Relaxed structures from a DFT study of O on N's site at the threading mixed (a+c) dislocation in AlN (P63mc)

They can include metastable forms and reference structures, such as a clean host or a free molecule. Learned potentials proposed many of the starting structures, and made any amorphous part.

The defect in the perfect supercell (Al336N335O, net moment 1 μB), relaxed in r2SCAN:
672
Lattice="17.088 -18.8346 0 20.1949 18.8346 0 0 0 9.9566" pbc="T T T"
Al 17.191 -16.96 0.036
Al 3.005 1.876 0.035
N 17.062 -17.042 1.934
N 15.533 -14.346 1.881
N 18.642 -14.347 1.899
N 21.75 -14.346 1.881
N 10.873 -11.659 1.883
N 13.978 -11.656 1.883
N 17.087 -11.656 1.882
N 20.197 -11.656 1.882
N 23.306 -11.656 1.883
N 9.32 -8.968 1.882
N 12.426 -8.967 1.883
N 15.534 -8.967 1.882
N 18.641 -8.967 1.883
N 21.749 -8.967 1.882
N 24.858 -8.966 1.883
N 7.766 -6.278 1.882
N 10.873 -6.277 1.883
N 13.98 -6.277 1.883
N 17.088 -6.277 1.883
N 20.195 -6.277 1.883
N 23.303 -6.277 1.883
N 26.41 -6.277 1.883
N 29.517 -6.278 1.882
N 6.212 -3.588 1.881
N 9.319 -3.587 1.883
N 12.426 -3.587 1.883
N 15.534 -3.587 1.883
N 18.641 -3.587 1.883
N 21.749 -3.587 1.883
N 24.856 -3.587 1.883
N 27.964 -3.587 1.883
N 31.071 -3.588 1.883
N 1.554 -0.878 1.852
N 4.662 -0.898 1.882
N 7.765 -0.897 1.885
N 10.872 -0.897 1.883
N 13.98 -0.897 1.883
N 17.087 -0.897 1.883
N 20.195 -0.898 1.883
N 23.303 -0.897 1.883
N 26.41 -0.897 1.883
N 29.518 -0.897 1.883
N 32.625 -0.897 1.885
N 35.728 -0.898 1.883
N 3.132 1.792 1.933
N 6.216 1.793 1.883
N 9.319 1.794 1.883
N 12.426 1.793 1.883
N 15.533 1.793 1.883
N 18.641 1.792 1.883
N 21.749 1.792 1.882
N 24.857 1.792 1.883
N 27.964 1.793 1.883
N 31.071 1.793 1.883
N 34.174 1.793 1.883
N 7.768 4.486 1.884
N 10.874 4.484 1.883
N 13.981 4.483 1.883
N 17.088 4.483 1.882
N 20.195 4.482 1.882
N 23.302 4.482 1.882
N 26.409 4.483 1.883
N 29.516 4.484 1.883
N 32.622 4.485 1.884
N 9.322 7.176 1.883
N 12.428 7.175 1.883
N 15.535 7.174 1.882
N 18.641 7.173 1.882
N 21.748 7.172 1.882
N 24.855 7.173 1.882
N 27.962 7.174 1.882
N 10.876 9.867 1.883
N 13.982 9.865 1.882
N 17.088 9.864 1.882
N 20.195 9.863 1.881
N 23.302 9.863 1.881
N 26.408 9.864 1.882
N 15.536 12.556 1.882
N 18.642 12.554 1.881
N 21.748 12.553 1.879
N 24.855 12.555 1.881
N 17.089 15.246 1.881
N 20.196 15.247 1.877
N 23.3 15.247 1.877
Al 13.982 -15.247 2.471
Al 17.086 -15.238 2.485
Al 20.197 -15.238 2.484
Al 12.427 -12.555 2.472
Al 15.534 -12.551 2.47
Al 18.642 -12.552 2.468
Al 21.749 -12.551 2.469
Al 10.874 -9.865 2.472
Al 13.98 -9.863 2.472
Al 17.088 -9.865 2.471
Al 20.195 -9.865 2.471
Al 23.303 -9.863 2.472
Al 26.41 -9.865 2.472
Al 9.32 -7.175 2.471
Al 12.427 -7.174 2.472
Al 15.534 -7.174 2.472
Al 18.641 -7.175 2.472
Al 21.749 -7.174 2.472
Al 24.856 -7.174 2.472
Al 27.963 -7.175 2.472
Al 4.661 -4.487 2.47
Al 7.767 -4.485 2.471
Al 10.873 -4.484 2.472
Al 13.98 -4.484 2.472
Al 17.088 -4.484 2.472
Al 20.195 -4.484 2.472
Al 23.302 -4.484 2.472
Al 26.41 -4.484 2.472
Al 29.517 -4.484 2.472
Al 3.112 -1.791 2.463
Al 6.214 -1.796 2.472
Al 9.319 -1.793 2.473
Al 12.426 -1.794 2.472
Al 15.533 -1.794 2.472
Al 18.641 -1.794 2.472
Al 21.749 -1.794 2.472
Al 24.856 -1.794 2.472
Al 27.964 -1.794 2.472
Al 31.071 -1.794 2.473
Al 34.176 -1.796 2.472
Al 1.553 0.921 2.476
Al 4.676 0.893 2.484
Al 7.767 0.899 2.473
Al 10.872 0.897 2.472
Al 13.979 0.897 2.472
Al 17.087 0.896 2.472
Al 20.195 0.896 2.472
Al 23.303 0.896 2.472
Al 26.411 0.896 2.472
Al 29.518 0.897 2.472
Al 32.623 0.898 2.473
Al 35.714 0.893 2.484
Al 6.214 3.588 2.471
Al 9.32 3.588 2.473
Al 12.427 3.587 2.472
Al 15.534 3.586 2.472
Al 18.641 3.586 2.472
Al 21.749 3.586 2.471
Al 24.856 3.586 2.472
Al 27.963 3.586 2.472
Al 31.07 3.587 2.473
Al 7.768 6.28 2.472
Al 10.874 6.278 2.472
Al 13.981 6.277 2.472
Al 17.088 6.276 2.471
Al 20.195 6.276 2.471
Al 23.302 6.276 2.471
Al 26.409 6.276 2.471
Al 29.516 6.278 2.472
Al 12.428 8.969 2.472
Al 15.534 8.967 2.471
Al 18.641 8.966 2.471
Al 21.748 8.966 2.47
Al 24.856 8.966 2.471
Al 27.963 8.968 2.471
Al 13.981 11.659 2.471
Al 17.087 11.657 2.471
Al 20.195 11.656 2.47
Al 23.302 11.656 2.47
Al 26.409 11.657 2.471
Al 15.535 14.349 2.471
Al 18.64 14.348 2.47
Al 21.748 14.346 2.468
Al 20.19 17.043 2.463
N 13.979 -15.25 4.371
N 17.085 -15.241 4.381
N 20.198 -15.241 4.38
N 12.427 -12.556 4.372
N 15.533 -12.551 4.369
N 21.75 -12.551 4.369
N 18.642 -12.55 4.37
N 10.874 -9.865 4.372
N 13.98 -9.863 4.372
N 17.087 -9.864 4.372
N 20.196 -9.863 4.372
N 23.303 -9.863 4.372
N 26.41 -9.865 4.372
N 9.32 -7.175 4.371
N 12.426 -7.173 4.372
N 15.534 -7.174 4.372
N 18.641 -7.174 4.372
N 21.749 -7.173 4.372
N 24.857 -7.173 4.372
N 27.963 -7.175 4.372
N 4.662 -4.488 4.369
N 7.766 -4.485 4.371
N 10.873 -4.484 4.372
N 13.98 -4.484 4.372
N 17.087 -4.484 4.372
N 20.195 -4.484 4.372
N 23.303 -4.484 4.372
N 26.41 -4.484 4.372
N 29.517 -4.484 4.372
N 3.11 -1.799 4.36
N 6.213 -1.796 4.373
N 9.319 -1.794 4.373
N 12.426 -1.793 4.372
N 15.533 -1.794 4.372
N 18.641 -1.794 4.372
N 21.749 -1.794 4.372
N 24.857 -1.794 4.372
N 27.964 -1.793 4.372
N 31.071 -1.794 4.373
N 34.177 -1.797 4.373
N 1.554 0.889 4.381
N 4.669 0.891 4.383
N 7.766 0.897 4.375
N 10.872 0.897 4.373
N 13.98 0.897 4.372
N 17.087 0.896 4.372
N 20.195 0.896 4.372
N 23.303 0.896 4.372
N 26.411 0.896 4.372
N 29.518 0.897 4.373
N 32.624 0.897 4.375
N 35.721 0.89 4.384
N 6.217 3.585 4.371
N 9.321 3.587 4.373
N 12.427 3.587 4.372
N 15.534 3.586 4.372
N 18.641 3.586 4.372
N 21.749 3.586 4.371
N 24.856 3.586 4.372
N 27.963 3.586 4.372
N 31.069 3.587 4.373
N 7.768 6.279 4.372
N 10.875 6.278 4.372
N 13.981 6.277 4.372
N 17.088 6.276 4.371
N 20.195 6.276 4.371
N 23.302 6.276 4.371
N 26.409 6.277 4.371
N 29.516 6.277 4.372
N 12.428 8.969 4.372
N 15.534 8.967 4.371
N 18.641 8.966 4.37
N 21.748 8.966 4.37
N 24.856 8.966 4.371
N 27.962 8.967 4.371
N 13.982 11.659 4.371
N 17.088 11.657 4.37
N 20.195 11.656 4.369
N 23.302 11.656 4.369
N 26.409 11.657 4.37
N 15.535 14.349 4.371
N 18.64 14.346 4.369
N 21.748 14.345 4.367
N 20.192 17.035 4.36
Al 17.08 -17.038 4.947
Al 1.554 -0.914 4.938
Al 3.115 1.797 4.947
Al 15.528 -14.343 4.957
Al 18.642 -14.341 4.959
Al 21.756 -14.343 4.957
Al 10.874 -11.659 4.961
Al 13.98 -11.656 4.96
Al 17.089 -11.658 4.962
Al 20.194 -11.658 4.962
Al 23.303 -11.656 4.96
Al 9.321 -8.969 4.961
Al 12.427 -8.967 4.961
Al 15.535 -8.968 4.961
Al 18.641 -8.968 4.961
Al 21.748 -8.968 4.961
Al 24.856 -8.967 4.961
Al 7.767 -6.279 4.96
Al 10.873 -6.277 4.961
Al 13.981 -6.277 4.961
Al 17.088 -6.278 4.961
Al 20.195 -6.278 4.961
Al 23.302 -6.278 4.961
Al 26.41 -6.277 4.961
Al 29.516 -6.278 4.961
Al 6.214 -3.589 4.96
Al 9.32 -3.587 4.961
Al 12.427 -3.587 4.961
Al 15.534 -3.587 4.961
Al 18.641 -3.588 4.961
Al 21.749 -3.588 4.961
Al 24.856 -3.588 4.961
Al 27.963 -3.587 4.961
Al 31.07 -3.588 4.961
Al 4.662 -0.898 4.965
Al 7.766 -0.896 4.962
Al 10.873 -0.897 4.962
Al 13.98 -0.897 4.961
Al 17.087 -0.897 4.961
Al 20.195 -0.898 4.961
Al 23.303 -0.898 4.961
Al 26.41 -0.897 4.961
Al 29.518 -0.897 4.962
Al 32.624 -0.897 4.962
Al 35.728 -0.899 4.965
Al 6.215 1.794 4.971
Al 9.319 1.794 4.963
Al 12.426 1.793 4.962
Al 15.533 1.793 4.961
Al 18.641 1.792 4.961
Al 21.749 1.792 4.961
Al 24.857 1.792 4.961
Al 27.964 1.793 4.962
Al 31.071 1.794 4.963
Al 34.176 1.794 4.971
Al 7.768 4.485 4.961
Al 10.874 4.484 4.961
Al 13.98 4.483 4.961
Al 17.088 4.482 4.961
Al 20.195 4.482 4.96
Al 23.302 4.482 4.961
Al 26.41 4.483 4.961
Al 29.516 4.484 4.961
Al 32.622 4.485 4.961
Al 9.321 7.176 4.961
Al 12.428 7.175 4.961
Al 15.534 7.173 4.96
Al 18.641 7.172 4.96
Al 21.749 7.172 4.96
Al 24.856 7.172 4.96
Al 27.963 7.174 4.961
Al 10.875 9.866 4.961
Al 13.981 9.865 4.961
Al 17.088 9.863 4.96
Al 20.195 9.862 4.959
Al 23.302 9.862 4.959
Al 26.409 9.863 4.96
Al 15.535 12.555 4.96
Al 18.641 12.552 4.958
Al 21.748 12.551 4.958
Al 24.856 12.552 4.958
Al 17.088 15.245 4.961
Al 20.194 15.24 4.953
Al 23.303 15.24 4.953
N 15.525 -14.343 6.849
N 21.759 -14.343 6.848
N 1.554 -0.931 6.833
N 17.099 -17.042 6.856
N 18.642 -14.347 6.852
N 10.873 -11.659 6.861
N 13.978 -11.656 6.86
N 17.089 -11.66 6.863
N 20.194 -11.66 6.863
N 23.305 -11.656 6.86
N 9.32 -8.969 6.861
N 12.426 -8.967 6.861
N 15.534 -8.968 6.861
N 18.642 -8.969 6.861
N 21.748 -8.968 6.861
N 24.857 -8.967 6.861
N 7.766 -6.278 6.86
N 10.873 -6.277 6.861
N 13.98 -6.277 6.861
N 17.088 -6.278 6.861
N 20.195 -6.278 6.861
N 23.302 -6.278 6.861
N 26.41 -6.277 6.861
N 29.517 -6.278 6.861
N 6.212 -3.587 6.861
N 9.319 -3.586 6.861
N 12.426 -3.587 6.861
N 15.534 -3.587 6.861
N 18.641 -3.588 6.861
N 21.749 -3.588 6.861
N 24.856 -3.587 6.861
N 27.964 -3.587 6.861
N 31.071 -3.587 6.861
N 4.654 -0.895 6.866
N 7.763 -0.896 6.862
N 10.871 -0.897 6.862
N 13.979 -0.897 6.861
N 17.087 -0.898 6.861
N 20.195 -0.898 6.861
N 23.303 -0.898 6.861
N 26.411 -0.897 6.861
N 29.519 -0.897 6.862
N 32.627 -0.896 6.862
N 35.736 -0.895 6.866
N 3.097 1.794 6.856
N 6.202 1.793 6.873
N 9.315 1.793 6.864
N 12.424 1.793 6.862
N 15.533 1.792 6.861
N 18.641 1.792 6.861
N 21.749 1.792 6.861
N 24.857 1.792 6.861
N 27.966 1.792 6.862
N 31.075 1.793 6.864
N 34.188 1.793 6.873
N 7.769 4.485 6.861
N 10.874 4.484 6.861
N 13.98 4.483 6.861
N 17.088 4.482 6.861
N 20.195 4.482 6.86
N 23.302 4.482 6.861
N 26.41 4.482 6.861
N 29.516 4.483 6.861
N 32.622 4.485 6.861
N 9.322 7.176 6.861
N 12.428 7.175 6.861
N 15.534 7.173 6.86
N 18.641 7.172 6.86
N 21.749 7.172 6.86
N 24.856 7.172 6.86
N 27.962 7.174 6.861
N 10.876 9.867 6.861
N 13.982 9.865 6.861
N 17.088 9.863 6.86
N 20.195 9.861 6.859
N 23.302 9.862 6.859
N 26.409 9.863 6.86
N 21.748 12.55 6.857
N 15.536 12.556 6.86
N 18.641 12.551 6.858
N 24.856 12.551 6.858
N 17.09 15.247 6.861
N 20.194 15.236 6.853
N 23.303 15.236 6.854
Al 1.554 0.863 7.332
Al 17.081 -15.233 7.433
Al 20.203 -15.232 7.432
Al 15.532 -12.553 7.45
Al 21.751 -12.552 7.45
Al 10.874 -9.865 7.45
Al 13.98 -9.863 7.45
Al 23.303 -9.863 7.45
Al 9.321 -7.175 7.45
Al 12.427 -7.174 7.45
Al 27.963 -7.175 7.45
Al 4.663 -4.492 7.446
Al 7.767 -4.484 7.45
Al 3.113 -1.81 7.438
Al 18.641 3.586 7.45
Al 21.749 3.585 7.45
Al 24.856 3.586 7.45
Al 7.768 6.28 7.45
Al 13.981 6.277 7.45
Al 17.087 6.276 7.45
Al 20.195 6.275 7.449
Al 23.302 6.275 7.449
Al 26.41 6.276 7.45
Al 12.428 8.969 7.45
Al 15.534 8.967 7.449
Al 18.641 8.965 7.449
Al 21.748 8.965 7.449
Al 24.856 8.966 7.449
Al 27.963 8.967 7.449
Al 13.981 11.659 7.45
Al 17.087 11.656 7.449
Al 20.194 11.654 7.448
Al 23.303 11.654 7.448
Al 26.41 11.656 7.449
Al 18.639 14.343 7.446
Al 21.748 14.341 7.444
Al 15.535 14.35 7.45
Al 20.189 17.024 7.438
Al 13.981 -15.243 7.453
Al 12.428 -12.555 7.45
Al 18.642 -12.561 7.463
Al 17.089 -9.867 7.452
Al 20.194 -9.867 7.452
Al 26.409 -9.865 7.45
Al 15.535 -7.175 7.45
Al 18.641 -7.176 7.45
Al 21.748 -7.175 7.45
Al 24.856 -7.174 7.45
Al 10.873 -4.483 7.45
Al 13.98 -4.484 7.45
Al 17.088 -4.485 7.45
Al 20.195 -4.485 7.45
Al 23.302 -4.484 7.45
Al 26.41 -4.484 7.45
Al 29.517 -4.484 7.45
Al 6.211 -1.792 7.452
Al 9.317 -1.792 7.451
Al 12.425 -1.793 7.451
Al 15.533 -1.794 7.45
Al 18.641 -1.794 7.45
Al 21.749 -1.794 7.45
Al 24.857 -1.794 7.45
Al 27.965 -1.793 7.451
Al 31.073 -1.793 7.451
Al 34.179 -1.792 7.452
Al 4.643 0.903 7.468
Al 7.759 0.898 7.455
Al 10.87 0.897 7.452
Al 13.979 0.896 7.451
Al 17.087 0.896 7.45
Al 20.195 0.896 7.45
Al 23.303 0.896 7.45
Al 26.411 0.896 7.451
Al 29.52 0.897 7.452
Al 32.631 0.898 7.455
Al 35.747 0.902 7.468
Al 6.214 3.592 7.453
Al 9.32 3.588 7.451
Al 12.426 3.587 7.451
Al 15.534 3.586 7.45
Al 27.964 3.586 7.451
Al 31.071 3.588 7.451
Al 10.874 6.278 7.45
Al 29.516 6.277 7.45
O 1.554 0.708 9.193
N 17.046 -15.208 9.311
N 20.237 -15.207 9.31
N 15.525 -12.543 9.349
N 21.758 -12.542 9.349
N 10.873 -9.865 9.35
N 13.978 -9.86 9.35
N 23.305 -9.86 9.35
N 9.319 -7.174 9.35
N 12.426 -7.172 9.35
N 24.857 -7.172 9.35
N 4.664 -4.492 9.346
N 7.764 -4.482 9.35
N 3.112 -1.814 9.34
N 18.641 3.586 9.35
N 21.749 3.586 9.35
N 24.856 3.586 9.35
N 13.981 6.277 9.35
N 17.088 6.276 9.35
N 20.195 6.276 9.349
N 23.302 6.276 9.349
N 26.409 6.276 9.35
N 12.428 8.969 9.35
N 15.534 8.967 9.349
N 18.641 8.966 9.349
N 21.748 8.966 9.349
N 24.856 8.966 9.349
N 27.962 8.967 9.349
N 13.982 11.66 9.35
N 17.087 11.656 9.348
N 20.194 11.655 9.348
N 23.303 11.655 9.348
N 26.41 11.656 9.348
N 18.638 14.342 9.346
N 21.748 14.342 9.345
N 15.537 14.352 9.35
N 20.19 17.02 9.34
N 13.976 -15.244 9.351
N 12.425 -12.555 9.35
N 18.642 -12.578 9.361
N 17.089 -9.868 9.351
N 20.194 -9.868 9.351
N 26.41 -9.864 9.35
N 15.534 -7.175 9.35
N 18.641 -7.175 9.35
N 21.748 -7.175 9.35
N 27.964 -7.174 9.35
N 10.871 -4.482 9.35
N 13.98 -4.483 9.35
N 17.087 -4.484 9.35
N 20.195 -4.484 9.35
N 23.303 -4.484 9.35
N 26.411 -4.483 9.35
N 29.518 -4.483 9.35
N 6.202 -1.786 9.351
N 9.314 -1.791 9.351
N 12.424 -1.793 9.351
N 15.533 -1.794 9.35
N 18.641 -1.794 9.35
N 21.749 -1.794 9.35
N 24.857 -1.793 9.35
N 27.966 -1.793 9.351
N 31.076 -1.792 9.351
N 34.187 -1.786 9.351
N 4.583 0.919 9.371
N 7.745 0.899 9.354
N 10.866 0.897 9.351
N 13.978 0.897 9.351
N 17.087 0.896 9.35
N 20.195 0.896 9.35
N 23.303 0.896 9.35
N 26.412 0.897 9.35
N 29.524 0.897 9.351
N 32.645 0.899 9.354
N 35.807 0.919 9.371
N 6.22 3.59 9.351
N 9.321 3.587 9.351
N 12.427 3.587 9.35
N 15.534 3.586 9.35
N 27.963 3.586 9.35
N 31.069 3.587 9.351
N 7.77 6.28 9.35
N 10.875 6.278 9.35
N 29.515 6.277 9.35
Al 18.642 -14.413 9.948
Al 15.52 -14.333 9.934
Al 21.764 -14.333 9.934
Al 10.873 -11.659 9.939
Al 13.977 -11.652 9.939
Al 17.093 -11.668 9.938
Al 20.19 -11.668 9.938
Al 23.307 -11.652 9.939
Al 9.32 -8.968 9.939
Al 12.426 -8.966 9.939
Al 15.536 -8.97 9.939
Al 18.641 -8.971 9.939
Al 21.747 -8.97 9.939
Al 24.857 -8.966 9.939
Al 7.767 -6.277 9.938
Al 10.873 -6.276 9.939
Al 13.981 -6.278 9.939
Al 17.088 -6.279 9.939
Al 20.195 -6.279 9.939
Al 23.302 -6.278 9.939
Al 26.41 -6.277 9.939
Al 29.517 -6.277 9.939
Al 6.212 -3.584 9.938
Al 9.319 -3.585 9.939
Al 12.426 -3.587 9.939
Al 15.534 -3.588 9.939
Al 18.641 -3.588 9.939
Al 21.749 -3.588 9.939
Al 24.856 -3.588 9.939
Al 27.964 -3.587 9.939
Al 31.071 -3.586 9.939
Al 1.553 -0.989 9.926
Al 4.648 -0.882 9.941
Al 7.76 -0.893 9.942
Al 10.87 -0.896 9.94
Al 13.979 -0.897 9.94
Al 17.087 -0.898 9.939
Al 20.195 -0.898 9.939
Al 23.303 -0.898 9.939
Al 26.411 -0.897 9.939
Al 29.52 -0.896 9.94
Al 32.63 -0.894 9.942
Al 35.742 -0.882 9.941
Al 6.179 1.798 9.94
Al 9.309 1.794 9.94
Al 12.423 1.793 9.939
Al 15.532 1.792 9.939
Al 18.641 1.792 9.939
Al 21.749 1.792 9.939
Al 24.858 1.792 9.939
Al 27.967 1.793 9.939
Al 31.082 1.794 9.94
Al 34.211 1.797 9.94
Al 7.77 4.485 9.941
Al 10.874 4.484 9.94
Al 13.98 4.483 9.939
Al 17.087 4.482 9.939
Al 20.195 4.482 9.939
Al 23.302 4.482 9.939
Al 26.41 4.482 9.939
Al 29.516 4.483 9.94
Al 32.62 4.485 9.941
Al 9.322 7.176 9.939
Al 12.428 7.175 9.939
Al 15.534 7.173 9.939
Al 18.641 7.172 9.938
Al 21.749 7.172 9.938
Al 24.856 7.172 9.939
Al 27.963 7.173 9.939
Al 10.875 9.867 9.939
Al 13.981 9.865 9.939
Al 17.087 9.862 9.938
Al 20.194 9.861 9.938
Al 23.302 9.861 9.938
Al 26.41 9.863 9.938
Al 18.639 12.549 9.937
Al 21.748 12.548 9.936
Al 24.858 12.55 9.937
Al 15.535 12.557 9.938
Al 20.189 15.227 9.936
Al 23.308 15.228 9.936
Al 17.09 15.25 9.938
